Relaxed point defects in Ag3Sn (Pmmn)

Each is one defect in a periodic cell, named by the atoms that it adds and removes. Nearby atoms may have rearranged, and its site needn't be the most stable one. Unless it was free, the lattice is the bulk crystal's, which may come from another functional.

Ni in place of one Ag atom (Ag35NiSn12), relaxed in r2SCAN:
48
Lattice="-4.8015 -6.0046 -5.2186 -4.8015 -6.0046 5.2186 -14.4044 0 0" pbc="T T T"
Ag -15.602 -6.005 -3.467
Ag -10.808 -5.995 -3.474
Ag -6.005 -5.984 -3.46
Ag -13.205 -9.016 -1.77
Ag -13.214 -5.976 -1.769
Ag -3.588 -2.972 -1.763
Ag -18.009 -9.057 -1.746
Ag -8.4 -9.028 -1.743
Ag -8.4 -5.989 -1.749
Ag -13.229 -2.995 -1.748
Ag -8.387 -3.023 -1.749
Ni -17.997 -5.962 -1.62
Ag -20.376 -7.513 -0.976
Ag -15.633 -7.514 -0.976
Sn -15.738 -4.578 -0.951
Sn -20.427 -10.524 -0.887
Sn -15.598 -10.516 -0.891
Sn -10.791 -10.508 -0.885
Ag -10.807 -7.5 -0.922
Sn -5.846 -4.588 -0.939
Sn -10.818 -4.486 -0.904
Ag -15.569 -1.523 -0.855
Ag -10.843 -1.508 -0.875
Ag -5.999 -1.521 -0.899
Sn -18.005 -7.41 0.736
Ag -18.012 -10.49 0.891
Ag -13.206 -10.494 0.909
Sn -13.222 -7.5 0.864
Sn -8.382 -7.512 0.859
Ag -13.244 -4.492 0.875
Ag -8.356 -4.52 0.878
Ag -3.602 -4.489 0.922
Sn -8.406 -1.509 0.886
Sn -3.594 -1.489 0.904
Ag -22.8 -10.517 1.022
Sn -13.214 -1.415 1.132
Ag -20.367 -8.964 1.749
Ag -15.636 -8.972 1.747
Ag -10.799 -6.019 1.742
Ag -15.612 -3.031 1.727
Ag -10.801 -3.039 1.725
Ag -5.999 -2.997 1.742
Ag -10.812 -8.975 1.754
Ag -15.608 -6.027 1.771
Ag -5.998 -6.026 1.78
Ag -18.012 -6.03 3.489
Ag -13.201 -6.021 3.453
Ag -8.398 -6.002 3.464

Ni in place of one Sn atom (Ag36NiSn11), relaxed in r2SCAN:
48
Lattice="-4.8015 -6.0046 -5.2186 -4.8015 -6.0046 5.2186 -14.4044 0 0" pbc="T T T"
Ag -15.615 -5.978 -3.466
Ag -6.004 -5.993 -3.456
Ag -10.803 -6.019 -3.444
Ag -13.197 -9.054 -1.777
Ag -18.008 -8.998 -1.755
Ag -18.012 -5.957 -1.777
Ag -13.201 -6.014 -1.755
Ag -13.219 -3.007 -1.769
Ag -8.397 -3.005 -1.769
Ag -3.597 -2.921 -1.849
Ag -8.404 -8.977 -1.655
Ag -8.401 -6.035 -1.655
Sn -20.411 -10.481 -0.869
Sn -15.589 -10.532 -0.894
Sn -10.81 -10.508 -0.889
Ag -15.605 -7.506 -0.932
Sn -15.62 -4.479 -0.894
Sn -10.799 -4.531 -0.869
Sn -5.995 -4.503 -0.889
Ag -10.803 -1.501 -0.89
Ag -6.005 -1.515 -0.904
Ag -1.197 -1.488 -0.904
Ag -10.724 -7.516 -0.841
Ag -6.081 -7.495 -0.841
Ag -18.01 -10.504 0.913
Ag -13.196 -10.524 0.915
Ag -8.404 -10.37 0.878
Sn -18.013 -7.498 0.868
Sn -13.197 -7.513 0.868
Ni -8.403 -7.506 0.875
Ag -8.401 -4.642 0.878
Ag -13.199 -4.507 0.913
Ag -3.609 -4.487 0.915
Sn -13.208 -1.476 0.898
Sn -8.398 -1.527 0.898
Sn -3.601 -1.501 0.957
Ag -10.739 -8.961 1.721
Ag -20.482 -8.918 1.724
Ag -10.727 -6.094 1.724
Ag -6.066 -6.05 1.721
Ag -15.6 -9.005 1.759
Ag -15.609 -6.007 1.759
Ag -15.605 -2.988 1.774
Ag -10.793 -3.029 1.752
Ag -6 -3.014 1.762
Ag -8.406 -6.086 3.369
Ag -18.011 -6.002 3.45
Ag -13.189 -5.999 3.45
